Relaxed structures from a DFT study of an O vacancy in amorphous In-Zn oxide (In:Zn = 1:3)

They can include metastable forms and reference structures, such as a clean host or a free molecule. Learned potentials proposed many of the starting structures, and made any amorphous part.

A periodic cell (In18O80Zn54, charge +2), relaxed in r2SCAN:
152
Lattice="12.4634 0 0 0 12.4634 0 0 0 12.4634" pbc="T T T"
O 0.545 4.925 0
O 10.486 3.383 0.086
O 3.398 3.742 0.306
O 10.567 6.883 0.271
Zn 7.547 7.593 0.418
Zn 4.158 5.52 0.639
Zn 4.404 2.132 0.814
Zn 7.102 4.512 0.84
Zn 11.195 4.968 0.876
In 10.609 9.027 0.907
O 6.258 11.77 0.953
O 0.755 1.941 1.115
O 4.823 8.836 1.142
Zn 2.835 8.304 1.21
Zn 9.978 12.088 1.234
Zn 9.047 2.724 1.257
Zn 1.696 3.851 1.293
O 8.96 10.33 1.286
Zn 0.74 10.463 1.271
O 0.179 8.441 1.427
In 4.352 11.033 1.439
O 2.683 6.435 1.518
O 3.39 0.577 1.63
O 5.686 5.656 1.824
Zn 6.683 0.892 1.938
O 5.88 2.658 1.867
O 8.73 0.966 1.971
O 2.461 10.068 1.971
O 11.535 11.113 1.987
O 8.542 4.36 2.166
O 7.742 7.591 2.308
O 11.36 5.663 2.709
In 5.623 7.669 2.75
In 9.297 6.157 2.775
O 10.18 8.254 2.916
Zn 0.36 1.658 3.01
Zn 5.467 4.117 3.078
O 1.373 3.373 3.253
In 8.489 9.512 3.263
Zn 2.924 6.397 3.443
In 12.13 7.773 3.515
Zn 3.089 0.568 3.655
O 6.438 9.558 3.756
O 4.051 11.32 3.772
O 11.029 1.131 3.863
Zn 0.138 4.706 3.851
O 6.659 0.6 4.034
O 3.772 8.191 3.962
In 11.62 11.478 4.043
In 8.793 0.805 4.054
O 3.859 4.83 4.068
O 1.171 0.243 4.191
O 1.152 6.438 4.177
In 2.51 9.906 4.157
O 0.364 9.653 4.295
O 9.25 11.225 4.431
Zn 5.847 11.346 4.472
Zn 2.695 3.442 4.786
O 6.008 6.925 4.839
O 6.195 3.813 4.887
O 8.896 5.66 4.853
O 3.672 1.722 5.222
Zn 5.733 1.932 5.151
Zn 7.784 7.158 5.264
Zn 5.312 8.779 5.29
Zn 10.837 2.294 5.443
Zn 8.018 4.007 5.438
O 11.572 4.072 5.425
Zn 5.038 5.372 5.518
O 8.805 8.695 5.535
O 8.892 2.229 5.584
O 11.626 7.373 5.697
Zn 10.589 5.65 5.809
Zn 0.763 0.471 6.081
Zn 0.947 6.427 6.076
O 11.734 11.515 6.166
O 1.751 4.384 6.257
O 2.13 10.013 6.328
O 6.242 10.692 6.309
In 8.308 10.664 6.348
Zn 0.156 9.758 6.384
Zn 0.149 3.529 7.043
O 4.637 8.525 7.049
O 11.883 1.683 7.08
O 5.939 1.771 7.137
In 10.134 8.144 7.183
In 3.875 1.159 7.423
O 4.638 5.455 7.437
Zn 2.793 8.494 7.407
O 7.725 3.93 7.476
O 8.753 12.453 7.504
Zn 8.154 1.946 7.551
O 10.142 6.115 7.648
Zn 10.738 12.437 7.574
O 1.792 0.495 7.735
O 1.764 6.914 7.736
Zn 5.287 10.254 7.969
In 5.697 3.692 8.074
In 2.583 4.863 8.113
Zn 5.48 7.189 8.12
O 11.714 9.198 8.094
O 8.867 9.659 8.094
Zn 2.317 11.106 8.059
O 3.648 2.96 8.474
Zn 8.543 5.351 8.519
O 4.149 11.768 8.481
O 0.374 4.269 8.792
Zn 0.425 1.22 9.028
O 7.002 6.475 9.008
Zn 0.619 8.155 9.058
O 2.044 9.531 9.132
Zn 11.411 5.578 9.154
Zn 7.753 12.128 9.177
O 5.741 8.987 9.394
O 11.422 12.292 9.424
O 8.721 1.933 9.615
Zn 7.593 8.407 9.656
In 10.191 9.834 9.794
O 9.411 7.918 9.941
O 9.766 4.936 10.016
O 6.336 0.386 10.137
O 5.774 3.754 10.191
O 2.707 4.881 10.214
O 12.457 6.823 10.222
Zn 9.79 0.59 10.469
Zn 4.604 12.204 10.472
Zn 3.845 3.24 10.612
O 8.788 11.285 10.633
Zn 6.839 2.091 10.749
Zn 0.919 4.059 10.694
Zn 6.279 5.608 10.66
O 0.786 2.014 10.775
Zn 9.214 3.406 10.947
Zn 2.916 6.593 10.912
Zn 2.278 10.01 10.997
Zn 9.477 6.471 11.183
Zn 11.957 11.591 11.274
O 3.84 1.386 11.364
O 4.786 6.702 11.414
In 5.142 8.843 11.448
O 11.38 9.743 11.515
O 4.053 10.673 11.597
O 2.177 8.145 11.725
O 7.216 9.018 11.708
O 7.684 5.934 11.977
O 1.272 11.417 11.992
O 10.773 0.443 12.127
Zn 11.825 2.081 12.229
O 7.74 2.967 12.18
In 0.309 7.092 12.248
In 2.059 0.877 12.333
Zn 7.62 10.863 12.302

A periodic cell (In18O80Zn54, charge +2), relaxed in HSE06:
152
Lattice="12.4634 0 0 0 12.4634 0 0 0 12.4634" pbc="T T T"
O 10.495 3.375 0.082
O 3.406 3.747 0.306
O 10.562 6.893 0.263
Zn 7.524 7.589 0.442
Zn 4.17 5.521 0.66
Zn 4.384 2.125 0.826
Zn 7.13 4.538 0.836
Zn 11.19 4.971 0.869
In 10.606 9.02 0.907
O 6.247 11.759 0.973
O 0.771 1.941 1.11
O 4.833 8.829 1.148
Zn 9.042 2.722 1.248
Zn 2.849 8.295 1.196
Zn 1.697 3.862 1.279
O 8.976 10.323 1.298
Zn 0.743 10.449 1.275
Zn 9.993 12.089 1.252
O 0.161 8.438 1.415
In 4.346 11.025 1.435
O 2.699 6.433 1.527
O 3.381 0.554 1.625
O 5.701 5.668 1.834
O 5.859 2.629 1.885
Zn 6.688 0.878 1.964
O 8.737 0.968 1.991
O 2.469 10.055 1.972
O 11.55 11.123 2.006
O 8.572 4.378 2.145
O 7.751 7.587 2.327
O 11.353 5.673 2.704
In 9.304 6.16 2.784
In 5.634 7.681 2.765
O 10.184 8.255 2.915
Zn 0.367 1.669 3.006
Zn 5.474 4.114 3.071
O 1.36 3.389 3.247
In 8.505 9.513 3.27
Zn 2.921 6.393 3.449
In 12.129 7.782 3.512
Zn 3.09 0.542 3.664
O 6.462 9.55 3.753
O 4.051 11.299 3.778
O 11.031 1.127 3.865
Zn 0.129 4.722 3.853
O 3.786 8.188 3.966
In 11.652 11.493 4.042
O 6.673 0.59 4.056
In 8.8 0.793 4.064
O 3.862 4.828 4.069
In 2.522 9.883 4.149
O 1.169 0.257 4.191
O 1.146 6.455 4.172
O 0.382 9.653 4.28
O 9.238 11.224 4.442
Zn 5.857 11.333 4.464
Zn 2.69 3.446 4.779
O 8.891 5.652 4.844
O 6.015 6.934 4.848
O 6.197 3.807 4.882
O 3.668 1.716 5.227
Zn 5.729 1.93 5.157
Zn 7.797 7.16 5.249
Zn 5.323 8.777 5.303
Zn 10.838 2.307 5.432
Zn 8.012 3.996 5.44
O 11.567 4.088 5.431
Zn 5.05 5.369 5.506
O 8.811 8.698 5.536
O 8.896 2.224 5.575
O 11.624 7.374 5.686
Zn 10.576 5.663 5.809
Zn 0.759 0.477 6.086
Zn 0.942 6.423 6.073
O 11.738 11.516 6.153
O 1.749 4.38 6.263
O 2.136 10.008 6.316
O 6.254 10.664 6.304
In 8.311 10.663 6.349
Zn 0.165 9.767 6.374
Zn 0.14 3.534 7.046
O 11.882 1.687 7.066
O 5.921 1.779 7.144
O 4.635 8.52 7.061
In 10.148 8.162 7.163
In 3.868 1.17 7.422
O 4.639 5.436 7.431
Zn 2.791 8.499 7.408
O 7.714 3.926 7.48
O 8.75 12.451 7.505
Zn 8.161 1.948 7.551
O 10.124 6.147 7.641
Zn 10.741 12.433 7.572
O 1.798 0.497 7.733
O 1.775 6.91 7.727
Zn 5.283 10.25 7.967
Zn 2.336 11.107 8.042
In 5.69 3.686 8.074
In 2.582 4.86 8.104
Zn 5.468 7.175 8.115
O 11.719 9.194 8.079
O 8.91 9.672 8.073
O 3.643 2.962 8.465
Zn 8.537 5.357 8.512
O 4.156 11.781 8.466
O 0.357 4.285 8.787
Zn 0.432 1.209 9.035
O 6.989 6.474 9.004
Zn 0.621 8.16 9.044
Zn 11.396 5.592 9.15
O 2.047 9.54 9.128
Zn 7.756 12.139 9.19
O 5.737 8.996 9.407
O 11.432 12.296 9.421
O 8.731 1.921 9.627
Zn 7.568 8.389 9.679
In 10.168 9.819 9.801
O 9.754 4.941 10.011
O 9.383 7.93 9.955
O 6.336 0.392 10.148
O 5.767 3.754 10.179
O 2.701 4.881 10.196
O 12.441 6.843 10.216
Zn 9.803 0.569 10.472
Zn 4.605 12.21 10.474
Zn 3.841 3.236 10.607
O 8.788 11.277 10.63
Zn 6.847 2.102 10.745
Zn 0.916 4.063 10.682
Zn 6.264 5.613 10.653
O 0.786 2.018 10.777
Zn 9.227 3.403 10.947
Zn 2.912 6.586 10.916
Zn 2.278 10.001 10.999
Zn 9.463 6.472 11.18
Zn 11.952 11.58 11.274
O 3.816 1.38 11.365
O 4.775 6.715 11.412
In 5.142 8.845 11.453
O 11.351 9.745 11.514
O 4.055 10.66 11.596
O 2.155 8.133 11.725
O 7.198 9.014 11.732
O 7.667 5.954 11.968
O 1.269 11.416 11.992
O 10.779 0.437 12.134
Zn 11.833 2.07 12.237
O 7.74 2.982 12.18
In 0.286 7.102 12.232
In 2.053 0.866 12.335
Zn 7.617 10.849 12.325
O 0.54 4.946 12.455

A periodic cell (In18O80Zn54, charge +2), relaxed in r2SCAN:
152
Lattice="12.4634 0 0 0 12.4634 0 0 0 12.4634" pbc="T T T"
O 0.479 4.938 0.017
O 10.462 3.615 0.196
O 10.088 7.073 0.207
Zn 8.02 7.39 0.159
O 3.227 3.711 0.406
Zn 4.298 2.134 0.793
Zn 11.107 5.295 0.831
Zn 3.998 5.444 0.754
O 6.222 11.84 0.937
In 10.583 9.062 0.96
O 0.564 1.948 1.108
Zn 7 4.404 1.054
O 4.98 8.912 1.148
Zn 9.958 12.1 1.095
Zn 3.083 8.337 1.23
Zn 1.53 3.766 1.34
O 0.119 8.396 1.331
Zn 0.753 10.418 1.306
O 8.9 10.35 1.345
Zn 9.142 2.769 1.351
In 4.332 11.109 1.37
O 2.502 6.527 1.469
O 3.306 0.608 1.589
O 5.861 2.731 1.712
Zn 6.754 0.975 1.856
O 5.569 5.611 1.937
O 2.513 10.059 1.914
O 11.516 11.112 1.944
O 8.794 0.987 1.956
O 7.815 7.6 2.121
O 8.486 4.331 2.322
O 11.264 5.78 2.713
In 5.794 7.613 2.682
Zn 0.243 1.67 3.024
In 9.161 6.183 2.973
O 10.18 8.317 3.019
Zn 5.391 4.033 3.115
O 1.265 3.378 3.285
In 8.504 9.517 3.335
Zn 2.906 6.355 3.407
In 12.151 7.764 3.471
Zn 3.065 0.57 3.62
O 4.111 11.353 3.674
O 3.849 8.105 3.806
O 6.486 9.518 3.843
O 6.68 0.687 3.866
Zn 0.036 4.736 3.85
O 10.999 1.101 3.969
In 11.658 11.452 4.027
O 1.172 0.29 4.107
In 8.813 0.731 4.052
O 3.822 4.799 4.067
O 0.522 9.632 4.099
In 2.66 9.878 4.105
O 1.151 6.414 4.156
Zn 5.919 11.381 4.338
O 9.283 11.175 4.532
Zn 2.638 3.436 4.778
O 6.159 6.866 4.839
O 6.222 3.775 4.868
O 8.861 5.74 5.037
Zn 5.739 1.887 5.093
O 3.666 1.736 5.178
Zn 5.272 8.595 5.189
Zn 8.045 4.011 5.424
O 11.486 4.09 5.406
Zn 5.096 5.362 5.442
O 8.841 2.158 5.626
Zn 10.801 2.241 5.614
O 11.739 7.473 5.676
Zn 10.657 5.77 5.796
O 8.775 8.646 5.941
Zn 0.809 0.565 6.015
Zn 7.685 7.059 6.016
Zn 1.075 6.549 6.083
Zn 0.44 9.512 6.126
O 12.104 11.408 6.068
O 1.793 4.509 6.225
O 6.425 11.398 6.189
O 2.377 9.877 6.265
In 8.234 10.571 6.549
Zn 0.221 3.629 6.944
O 12.073 1.811 7.048
O 4.915 8.755 7.009
O 5.933 1.835 7.069
In 10.338 8.273 7.338
In 3.883 1.179 7.39
Zn 8.009 1.965 7.439
O 4.675 5.436 7.375
O 7.752 3.998 7.538
O 1.836 0.518 7.686
O 10.375 6.167 7.663
Zn 5.421 10.554 7.664
O 1.91 6.998 7.779
Zn 3.121 8.584 7.775
O 12.095 9.229 7.892
O 9.755 10.508 7.924
Zn 2.317 11.118 7.912
Zn 11.514 11.289 7.854
In 5.714 3.698 8.063
In 2.624 4.916 8.102
O 7.337 6.918 8.073
Zn 5.415 7.13 8.059
O 3.648 2.99 8.434
Zn 8.672 5.462 8.446
O 4.144 11.786 8.424
O 7.116 10.21 8.613
O 0.509 4.288 8.781
O 8.653 0.982 8.876
Zn 0.371 1.334 8.918
Zn 11.554 5.487 9.081
Zn 0.707 8.187 9.115
O 2.035 9.667 9.151
O 9.492 8.188 9.444
Zn 7.512 8.441 9.352
Zn 7.353 12.006 9.365
O 4.479 7.98 9.542
O 11.605 12.288 9.469
O 6.036 0.737 9.988
O 9.826 5.223 10.033
In 9.703 10.151 10.017
O 5.727 3.737 10.185
O 2.774 4.945 10.229
Zn 9.789 0.658 10.311
O 12.342 6.977 10.386
Zn 4.485 12.247 10.441
Zn 3.775 3.168 10.494
Zn 3.307 6.759 10.532
Zn 1.025 4.08 10.726
O 0.707 2.097 10.754
Zn 10.344 7.064 10.759
Zn 6.787 2.084 10.931
Zn 6.053 5.364 11.047
Zn 2.368 10.072 10.992
O 8.512 11.529 10.953
Zn 11.973 11.603 11.274
O 3.674 1.407 11.352
Zn 9.011 4.243 11.402
O 7.262 8.805 11.415
In 5.146 8.703 11.477
O 11.095 9.869 11.521
O 4.178 10.662 11.551
O 2.439 8.197 11.681
O 4.816 6.554 11.8
O 10.721 0.553 11.993
O 7.639 5.606 12.02
O 1.267 11.391 12.027
Zn 11.686 2.242 12.149
O 7.879 2.872 12.158
In 1.9 0.922 12.335
In 0.861 7.004 12.384
Zn 7.501 10.743 12.449

A periodic cell (In18O80Zn54, charge +2), relaxed in HSE06:
152
Lattice="12.4634 0 0 0 12.4634 0 0 0 12.4634" pbc="T T T"
O 0.489 4.935 0.031
Zn 8.009 7.376 0.14
O 10.483 3.606 0.2
O 10.083 7.113 0.162
O 3.253 3.686 0.41
Zn 4.371 2.131 0.756
Zn 11.093 5.298 0.832
Zn 4.01 5.44 0.754
In 10.639 9.073 0.858
O 6.301 11.723 0.92
O 0.657 1.917 1.127
Zn 6.998 4.359 1.067
O 4.954 8.846 1.148
O 8.961 10.335 1.223
Zn 9.974 12.11 1.162
Zn 9.113 2.762 1.323
Zn 3.053 8.318 1.252
Zn 0.779 10.411 1.285
Zn 1.571 3.759 1.357
O 0.125 8.374 1.356
In 4.38 11.041 1.363
O 2.501 6.497 1.476
O 3.404 0.567 1.581
Zn 6.752 0.917 1.811
O 5.872 2.701 1.767
O 11.545 11.097 1.943
O 8.781 0.981 1.983
O 5.555 5.602 1.971
O 2.509 10.041 1.952
O 7.794 7.593 2.104
O 8.501 4.34 2.328
O 11.238 5.791 2.721
In 5.786 7.595 2.695
Zn 0.275 1.645 3.025
In 9.141 6.196 2.964
O 10.156 8.331 2.975
Zn 5.359 4.021 3.135
In 8.471 9.54 3.151
O 1.258 3.375 3.297
Zn 2.878 6.362 3.418
In 12.094 7.789 3.514
Zn 3.096 0.525 3.616
O 4.075 11.285 3.696
Zn 0.046 4.758 3.83
O 3.807 8.116 3.836
O 6.505 9.484 3.807
O 6.654 0.658 3.854
O 10.975 1.068 3.897
In 11.607 11.427 4.013
O 1.192 0.273 4.121
In 8.761 0.692 4.058
O 3.786 4.802 4.096
O 1.119 6.443 4.163
O 0.436 9.635 4.229
In 2.58 9.859 4.151
Zn 5.9 11.343 4.3
O 9.248 11.131 4.437
Zn 2.62 3.427 4.806
O 6.168 3.758 4.898
O 6.152 6.885 4.866
O 8.821 5.731 5.019
Zn 5.763 1.848 5.128
O 3.664 1.707 5.207
Zn 5.243 8.603 5.183
Zn 7.996 3.991 5.418
O 11.521 4.02 5.384
Zn 5.068 5.39 5.443
Zn 10.769 2.252 5.457
O 8.816 2.095 5.665
O 11.672 7.344 5.69
Zn 10.598 5.634 5.767
Zn 0.835 0.521 6.009
Zn 1.021 6.516 6.09
Zn 7.674 7.055 6.055
O 8.831 8.617 6.085
O 6.393 11.337 6.135
O 11.919 11.526 6.076
O 1.715 4.434 6.272
Zn 0.306 9.772 6.336
O 2.258 9.945 6.319
In 8.206 10.519 6.501
O 11.891 1.691 7.041
Zn 0.129 3.545 7.013
O 4.81 8.755 6.991
O 5.96 1.821 7.115
In 10.378 8.011 7.305
In 3.895 1.18 7.373
O 4.636 5.469 7.381
O 7.714 4.047 7.47
Zn 10.972 12.414 7.53
Zn 8.066 2.03 7.555
Zn 5.393 10.551 7.633
O 1.807 0.557 7.703
O 10.391 5.958 7.668
O 1.826 6.984 7.79
Zn 3.049 8.567 7.797
O 9.384 11.441 7.93
In 5.694 3.734 7.985
O 11.825 9.291 8.024
Zn 2.329 11.144 7.975
In 2.589 4.9 8.095
O 7.344 6.919 8.126
Zn 5.43 7.189 8.079
O 3.652 2.985 8.389
O 4.145 11.822 8.421
Zn 8.637 5.421 8.484
O 7.091 10.077 8.463
O 0.471 4.183 8.828
Zn 0.514 1.237 9.075
Zn 0.627 8.211 9.125
Zn 11.519 5.381 9.194
O 1.953 9.671 9.16
O 8.669 1.758 9.327
O 9.599 8.357 9.342
Zn 7.591 11.756 9.307
Zn 7.646 8.502 9.402
O 4.419 7.98 9.544
O 11.548 12.295 9.486
In 10.355 10.295 9.594
O 6.335 0.412 10.134
O 5.799 3.674 10.091
O 9.768 5.311 10.092
O 2.792 4.901 10.196
Zn 9.746 0.672 10.424
Zn 3.859 3.126 10.432
O 12.328 6.945 10.385
Zn 3.298 6.726 10.53
Zn 4.633 12.211 10.472
Zn 7.097 2.06 10.621
Zn 10.337 7.177 10.71
O 0.789 2.058 10.829
Zn 1.083 4.049 10.766
O 8.844 11.33 10.761
Zn 6.074 5.282 11.025
Zn 2.365 10.043 11.004
O 3.769 1.385 11.328
Zn 8.998 4.226 11.424
O 7.223 8.786 11.398
O 11.317 9.83 11.434
Zn 11.979 11.671 11.408
In 5.133 8.649 11.476
O 4.182 10.61 11.557
O 2.421 8.159 11.692
O 4.826 6.49 11.757
O 7.612 5.589 12.046
O 1.32 11.427 12.036
O 10.749 0.575 12.092
Zn 11.743 2.24 12.231
O 7.838 2.868 12.18
Zn 7.622 10.744 12.242
In 2.012 0.912 12.364
In 0.848 6.994 12.396

A periodic cell (In18O80Zn54), relaxed in r2SCAN:
152
Lattice="12.4634 0 0 0 12.4634 0 0 0 12.4634" pbc="T T T"
O 10.43 6.996 0.155
O 3.291 3.683 0.35
Zn 7.632 7.808 0.455
Zn 4.292 2.056 0.824
Zn 7.251 4.821 0.814
Zn 10.98 5.064 0.854
O 6.175 11.836 0.949
Zn 4.081 5.356 0.967
In 10.57 9.123 0.994
O 0.669 1.985 1.079
Zn 9.046 2.781 1.195
Zn 2.796 8.167 1.228
O 4.788 8.767 1.227
Zn 0.746 10.476 1.231
Zn 9.96 12.119 1.198
Zn 1.55 3.934 1.253
O 0.151 8.454 1.363
O 8.898 10.388 1.363
In 4.315 10.986 1.366
O 3.244 0.494 1.549
O 2.595 6.357 1.751
O 5.753 2.538 1.894
O 8.861 4.596 1.924
O 5.775 5.599 1.931
O 2.452 9.987 1.895
Zn 6.715 0.897 1.96
O 8.756 1.048 1.967
O 11.536 11.112 1.952
O 7.813 7.599 2.308
O 11.439 5.746 2.671
In 5.714 7.635 2.823
Zn 0.336 1.718 2.995
In 9.354 6.274 3.003
O 10.224 8.337 2.961
Zn 5.516 4.008 3.072
O 1.351 3.428 3.22
In 12.236 7.746 3.39
In 8.525 9.528 3.432
Zn 3.055 0.532 3.581
O 4.093 11.327 3.605
Zn 2.976 6.402 3.659
O 6.457 9.546 3.654
O 11.049 1.146 3.872
Zn 0.207 4.807 3.925
O 6.746 0.602 3.998
In 11.62 11.481 4.022
In 8.86 0.763 4.08
O 3.926 4.772 4.069
O 3.864 8.175 4.061
In 2.637 9.878 4.069
O 1.157 0.287 4.164
O 0.487 9.662 4.195
Zn 5.903 11.349 4.271
O 1.215 6.508 4.397
O 9.393 11.229 4.439
Zn 2.745 3.356 4.7
O 6.278 3.718 4.857
O 6.093 6.951 4.899
O 8.792 5.628 4.958
O 3.722 1.628 5.134
Zn 5.754 1.85 5.142
O 11.354 7.196 5.287
O 11.61 4.022 5.393
Zn 5.184 5.316 5.447
Zn 5.436 8.824 5.355
Zn 10.892 2.216 5.537
Zn 8.05 3.903 5.523
O 8.712 8.78 5.638
O 8.95 2.157 5.663
Zn 10.539 5.497 5.821
Zn 7.752 7.071 5.858
Zn 0.761 0.566 6.063
O 6.187 10.715 6.07
Zn 0.722 6.951 6.212
Zn 0.498 9.964 6.201
O 11.849 11.529 6.164
O 1.941 3.994 6.315
O 2.451 10.087 6.252
In 8.17 10.541 6.732
In 10.412 8.235 6.871
Zn 0.221 3.574 7.023
O 5.893 1.696 7.108
O 11.99 1.752 7.105
O 4.802 8.612 7.201
O 12.447 8.533 7.313
In 3.832 1.171 7.381
O 4.761 5.286 7.368
Zn 2.934 8.496 7.354
O 7.796 3.849 7.555
O 10.294 6.245 7.6
O 1.821 0.466 7.705
Zn 8.362 1.865 7.693
O 2.023 6.832 7.688
Zn 10.694 11.775 7.737
O 8.732 12.383 7.684
O 7.481 6.959 7.803
Zn 5.318 10.438 7.817
In 2.679 4.809 8.044
Zn 5.495 6.978 7.953
O 9.926 9.909 8.031
In 5.763 3.545 8.119
Zn 2.38 11.119 8.069
Zn 8.6 5.449 8.326
O 4.184 11.808 8.535
O 3.711 2.901 8.553
O 7.08 10.098 8.604
O 0.326 4.354 8.781
Zn 0.329 1.264 8.932
Zn 0.83 8.092 9.001
Zn 11.394 5.629 9.126
O 2.121 9.541 9.113
Zn 7.537 11.867 9.34
Zn 7.409 8.322 9.377
O 11.462 12.341 9.42
O 8.796 2.051 9.706
O 5.69 7.503 9.82
O 9.636 5.192 9.973
O 12.218 7.071 10.111
O 6.326 0.54 10.225
O 5.766 3.877 10.211
O 2.685 4.828 10.169
In 9.618 9.424 10.169
Zn 9.758 0.549 10.403
Zn 4.624 12.222 10.514
Zn 3.83 3.213 10.623
O 0.749 2.032 10.715
Zn 0.878 4.048 10.656
Zn 6.891 2.197 10.839
Zn 5.981 5.728 10.792
O 8.764 11.304 10.799
Zn 9.218 3.582 10.897
Zn 9.283 6.783 11.017
Zn 2.302 9.969 11.001
Zn 2.834 6.436 11.07
Zn 11.865 11.467 11.143
O 3.764 1.356 11.365
O 11.229 9.674 11.509
O 4.125 10.537 11.527
In 5.08 8.592 11.574
O 2.114 8.083 11.723
O 7.088 9.149 11.714
O 7.565 6.19 11.866
O 4.551 6.502 11.9
O 1.216 11.369 11.916
O 10.779 0.403 12.086
In 0.128 7.182 12.127
Zn 11.763 2.063 12.153
O 7.724 3.197 12.209
In 1.935 0.879 12.277
O 10.486 3.424 12.427
O 0.457 5.035 12.367
Zn 7.54 10.93 12.391

A periodic cell (In18O80Zn54), relaxed in HSE06:
152
Lattice="12.4634 0 0 0 12.4634 0 0 0 12.4634" pbc="T T T"
O 10.434 7.003 0.154
O 3.303 3.69 0.356
Zn 7.639 7.801 0.458
Zn 4.273 2.053 0.839
Zn 7.274 4.834 0.814
Zn 10.963 5.066 0.861
Zn 4.098 5.365 0.974
In 10.579 9.121 0.993
O 6.168 11.821 0.98
O 0.689 1.981 1.075
Zn 9.045 2.781 1.183
Zn 1.561 3.94 1.249
Zn 2.816 8.159 1.213
O 4.802 8.759 1.231
Zn 0.755 10.463 1.23
Zn 9.971 12.117 1.21
O 0.14 8.445 1.36
O 8.916 10.377 1.357
In 4.313 10.977 1.37
O 3.24 0.474 1.544
O 2.606 6.355 1.748
O 5.732 2.512 1.921
O 8.89 4.609 1.912
O 5.79 5.602 1.94
O 2.464 9.974 1.894
Zn 6.718 0.887 1.984
O 8.762 1.054 1.981
O 11.553 11.115 1.954
O 7.818 7.591 2.312
O 11.427 5.758 2.682
In 5.732 7.642 2.831
Zn 0.345 1.726 2.993
In 9.352 6.28 3.003
O 10.218 8.337 2.953
Zn 5.52 4.008 3.073
O 1.343 3.441 3.223
In 12.224 7.753 3.389
In 8.543 9.539 3.426
Zn 3.057 0.509 3.592
O 6.488 9.542 3.649
O 4.094 11.307 3.61
Zn 2.967 6.399 3.654
O 11.057 1.157 3.874
Zn 0.198 4.819 3.929
O 6.764 0.587 4.023
In 11.631 11.496 4.011
In 8.873 0.758 4.082
O 3.927 4.777 4.074
O 3.875 8.173 4.052
In 2.644 9.859 4.06
O 1.155 0.291 4.161
O 0.501 9.664 4.172
Zn 5.913 11.333 4.268
O 1.205 6.528 4.388
O 9.432 11.237 4.372
Zn 2.743 3.366 4.708
O 6.276 3.716 4.859
O 8.79 5.63 4.948
O 6.099 6.96 4.902
O 3.719 1.627 5.14
Zn 5.755 1.846 5.147
O 11.352 7.221 5.287
O 11.607 4.045 5.408
Zn 5.19 5.32 5.442
Zn 5.426 8.816 5.359
Zn 10.895 2.238 5.528
Zn 8.045 3.898 5.524
O 8.954 2.153 5.655
O 8.725 8.8 5.655
Zn 10.534 5.526 5.809
Zn 7.763 7.084 5.852
Zn 0.75 0.561 6.066
O 6.192 10.684 6.067
Zn 0.72 6.96 6.207
Zn 0.497 9.961 6.17
O 2.446 10.081 6.239
O 11.843 11.523 6.152
O 1.943 4.001 6.329
In 8.146 10.51 6.781
In 10.416 8.244 6.878
Zn 0.221 3.581 7.03
O 5.876 1.708 7.116
O 11.993 1.76 7.096
O 4.783 8.608 7.206
O 12.442 8.546 7.301
In 3.824 1.186 7.38
O 4.761 5.288 7.368
Zn 2.918 8.505 7.372
O 7.786 3.847 7.552
O 10.29 6.263 7.593
O 1.827 0.471 7.697
Zn 8.362 1.855 7.689
O 2.013 6.832 7.687
Zn 10.686 11.754 7.734
O 8.719 12.361 7.676
O 7.476 6.96 7.797
Zn 5.304 10.434 7.807
In 2.684 4.819 8.04
Zn 5.495 6.985 7.952
O 9.915 9.894 8.049
Zn 2.393 11.124 8.05
In 5.756 3.553 8.109
Zn 8.6 5.449 8.312
O 3.711 2.91 8.539
O 4.185 11.823 8.52
O 7.057 10.099 8.619
O 0.303 4.361 8.786
Zn 0.322 1.255 8.928
Zn 0.807 8.106 8.995
Zn 11.384 5.646 9.126
O 2.104 9.555 9.109
Zn 7.4 8.316 9.378
Zn 7.527 11.864 9.356
O 11.459 12.332 9.414
O 8.795 2.041 9.704
O 5.681 7.503 9.825
O 9.626 5.188 9.962
O 12.21 7.085 10.12
O 5.767 3.878 10.193
O 2.681 4.825 10.154
In 9.608 9.434 10.188
O 6.325 0.531 10.255
Zn 9.763 0.538 10.403
Zn 4.616 12.226 10.511
Zn 3.829 3.206 10.607
Zn 0.876 4.043 10.646
O 0.747 2.025 10.716
Zn 6.897 2.207 10.822
Zn 5.981 5.732 10.791
O 8.759 11.304 10.802
Zn 9.226 3.575 10.894
Zn 9.293 6.772 11.016
Zn 2.305 9.956 11.002
Zn 2.837 6.42 11.081
Zn 11.865 11.473 11.151
O 3.744 1.355 11.364
O 11.212 9.686 11.514
O 4.128 10.516 11.524
In 5.091 8.589 11.581
O 2.099 8.069 11.72
O 7.08 9.145 11.731
O 7.566 6.193 11.861
O 4.551 6.51 11.9
O 1.22 11.371 11.915
O 10.777 0.406 12.089
In 0.122 7.174 12.129
Zn 11.772 2.057 12.164
O 7.724 3.201 12.208
In 1.934 0.87 12.277
O 10.493 3.418 12.422
O 0.455 5.042 12.364
Zn 7.534 10.918 12.411
